Relaxed structures: P3121 Te(10-10) on Fm-3m NaF(100)

3 cells of Te(10-10) on 8 of NaF(100), with [1-210] along [001]; the film is strained by +1.9% and +1.8% in the plane and −2.0% along its normal. The learned potential PET-MAD placed the film on the substrate, for up to three pairs of terminations. DFT then relaxed up to 6 Å on each side of the interface, with the rest of the substrate held and the rest of the film rigid, and the same atoms of each slab alone.

The interface (F64Na64Te54), relaxed in r2SCAN+rVV10:
182
Lattice="3.2144 3.2144 0 -12.8575 12.8575 0 0 0 53.76" pbc="T T F"
F -3.212 3.213 6.872
F 0.002 3.213 6.872
Na -1.607 4.819 6.909
Na 1.608 4.819 6.909
F -6.427 6.427 6.872
F -3.212 6.427 6.872
Na -4.821 8.033 6.909
Na -1.607 8.033 6.909
F -9.641 9.641 6.872
F -6.427 9.641 6.872
Na -8.035 11.248 6.909
Na -4.821 11.248 6.909
F -12.855 12.856 6.872
F -9.641 12.856 6.872
Na -11.25 14.462 6.909
Na -8.035 14.462 6.909
F -1.6 1.611 9.189
Na -3.209 3.217 9.183
Na 0.006 3.217 9.183
F -4.814 4.825 9.189
F -1.6 4.825 9.189
Na -6.423 6.432 9.183
Na -3.209 6.432 9.183
F -8.028 8.04 9.189
F -4.814 8.04 9.189
Na -9.637 9.646 9.183
Na -6.423 9.646 9.183
F -11.243 11.254 9.189
F -8.028 11.254 9.189
Na -12.852 12.86 9.183
Na -9.637 12.86 9.183
F -11.243 14.468 9.189
F 0 0 11.477
Na -1.607 1.607 11.477
Na 1.607 1.607 11.477
F -3.214 3.214 11.477
F 0 3.214 11.477
Na -4.822 4.822 11.477
Na -1.607 4.822 11.477
F -6.429 6.429 11.477
F -3.214 6.429 11.477
Na -8.036 8.036 11.477
Na -4.822 8.036 11.477
F -9.643 9.643 11.477
F -6.429 9.643 11.477
Na -11.25 11.25 11.477
Na -8.036 11.25 11.477
F -9.643 12.857 11.477
Na 0 0 13.75
F -1.607 1.607 13.75
F 1.607 1.607 13.75
Na -3.214 3.214 13.75
Na 0 3.214 13.75
F -4.822 4.822 13.75
F -1.607 4.822 13.75
Na -6.429 6.429 13.75
Na -3.214 6.429 13.75
F -8.036 8.036 13.75
F -4.822 8.036 13.75
Na -9.643 9.643 13.75
Na -6.429 9.643 13.75
F -11.25 11.25 13.75
F -8.036 11.25 13.75
Na -9.643 12.857 13.75
F 0 0 16.023
Na -1.607 1.607 16.023
Na 1.607 1.607 16.023
F -3.214 3.214 16.023
F 0 3.214 16.023
Na -4.822 4.822 16.023
Na -1.607 4.822 16.023
F -6.429 6.429 16.023
F -3.214 6.429 16.023
Na -8.036 8.036 16.023
Na -4.822 8.036 16.023
F -9.643 9.643 16.023
F -6.429 9.643 16.023
Na -11.25 11.25 16.023
Na -8.036 11.25 16.023
F -9.643 12.857 16.023
F 1.604 1.605 18.305
Na -0.005 3.213 18.312
Na 3.21 3.213 18.304
F -4.822 4.825 18.314
F -1.61 4.823 18.315
F 1.602 4.821 18.316
Na -6.426 6.435 18.317
Na -3.215 6.432 18.31
Na -0.001 6.428 18.314
F -8.032 8.039 18.322
F -4.819 8.043 18.321
Na -9.64 9.647 18.309
Na -6.426 9.647 18.32
F -8.032 11.253 18.313
Na -9.644 12.857 18.313
F -8.037 14.464 18.314
Na 1.601 1.602 20.582
F -0.01 3.209 20.605
F 3.205 3.212 20.584
Na -4.82 4.824 20.6
Na -1.609 4.82 20.604
Na 1.597 4.816 20.61
F -6.421 6.441 20.619
F -3.214 6.434 20.597
F -0.002 6.428 20.614
Na -8.03 8.044 20.619
Na -4.815 8.049 20.617
F -9.635 9.653 20.594
F -6.424 9.653 20.628
Na -8.03 11.263 20.599
F -9.645 12.856 20.609
Na -8.041 14.467 20.606
F 1.588 1.596 22.845
Na -9.633 9.682 22.846
Na -9.647 16.057 22.845
Na -0.02 3.197 22.889
F -4.818 4.829 22.899
F -1.606 4.817 22.892
F 1.593 4.8 22.936
Na -3.209 6.416 22.861
Na 0.002 6.422 22.907
Na -6.417 6.457 22.905
F -8.034 8.057 22.934
F -4.796 8.051 22.922
Na -6.422 9.656 22.93
F -8.032 11.284 22.893
Na -9.661 12.868 22.918
F -8.044 14.464 22.912
Te -2.467 7.411 25.943
Te -6.743 11.565 25.914
Te 1.9 3.161 25.991
Te -0.759 3.371 26.831
Te -9.356 11.892 26.819
Te -5.087 7.638 26.892
Te -0.96 6.034 27.88
Te -5.251 10.302 27.929
Te -9.534 14.545 27.906
Te 0.295 1.538 29.711
Te -3.986 5.838 29.714
Te -8.276 10.119 29.71
Te 0.854 4.944 30.705
Te -3.432 9.23 30.705
Te -7.718 13.515 30.705
Te -2.538 4.39 31.707
Te -6.824 8.676 31.707
Te -11.11 12.961 31.707
Te 1.918 3.141 33.486
Te -2.368 7.427 33.486
Te -6.654 11.713 33.486
Te -0.754 3.337 34.495
Te -5.04 7.622 34.495
Te -9.325 11.908 34.495
Te -0.931 5.997 35.497
Te -5.217 10.283 35.497
Te -9.502 14.569 35.497
Te 0.311 1.534 37.276
Te -3.975 5.819 37.276
Te -8.261 10.105 37.276
Te 0.854 4.944 38.284
Te -3.432 9.23 38.284
Te -7.718 13.515 38.284
Te -2.538 4.39 39.287
Te -6.824 8.676 39.287
Te -11.11 12.961 39.287
Te 1.918 3.141 41.066
Te -2.368 7.427 41.066
Te -6.654 11.713 41.066
Te -0.754 3.337 42.074
Te -5.04 7.622 42.074
Te -9.325 11.908 42.074
Te -0.93 5.998 43.053
Te -5.216 10.284 43.053
Te -9.502 14.569 43.053
Te 0.319 1.54 44.889
Te -3.967 5.826 44.889
Te -8.253 10.112 44.889
Te 0.9 4.944 45.984
Te -3.386 9.23 45.984
Te -7.672 13.516 45.984
Te -2.585 4.341 46.864
Te -6.871 8.627 46.864
Te -11.157 12.913 46.864

The strained slab of P3121 Te(10-10) alone (Te54), relaxed in r2SCAN+rVV10:
54
Lattice="3.2144 3.2144 0 -12.8575 12.8575 0 0 0 34.56" pbc="T T F"
Te 1.859 3.109 6.826
Te -2.427 7.395 6.826
Te -6.713 11.681 6.826
Te -0.76 3.358 7.748
Te -5.046 7.644 7.748
Te -9.332 11.929 7.748
Te -0.951 6.02 8.785
Te -5.237 10.306 8.785
Te -9.523 14.592 8.785
Te 0.296 1.552 10.602
Te -3.99 5.838 10.602
Te -8.276 10.123 10.602
Te 0.848 4.948 11.596
Te -3.438 9.234 11.596
Te -7.723 13.52 11.596
Te -2.543 4.394 12.599
Te -6.829 8.68 12.599
Te -11.115 12.965 12.599
Te 1.913 3.145 14.377
Te -2.373 7.431 14.377
Te -6.659 11.717 14.377
Te -0.759 3.341 15.386
Te -5.045 7.627 15.386
Te -9.331 11.912 15.386
Te -0.936 6.001 16.389
Te -5.222 10.287 16.389
Te -9.508 14.573 16.389
Te 0.306 1.538 18.167
Te -3.98 5.824 18.167
Te -8.266 10.11 18.167
Te 0.848 4.948 19.176
Te -3.438 9.234 19.176
Te -7.723 13.52 19.176
Te -2.543 4.394 20.178
Te -6.829 8.68 20.178
Te -11.115 12.965 20.178
Te 1.913 3.145 21.957
Te -2.373 7.431 21.957
Te -6.659 11.717 21.957
Te -0.759 3.341 22.966
Te -5.045 7.627 22.966
Te -9.331 11.912 22.966
Te -0.935 6.002 23.944
Te -5.221 10.288 23.944
Te -9.507 14.573 23.944
Te 0.314 1.544 25.781
Te -3.972 5.83 25.781
Te -8.258 10.116 25.781
Te 0.895 4.949 26.875
Te -3.391 9.235 26.875
Te -7.677 13.52 26.875
Te -2.59 4.345 27.756
Te -6.876 8.631 27.756
Te -11.162 12.917 27.756
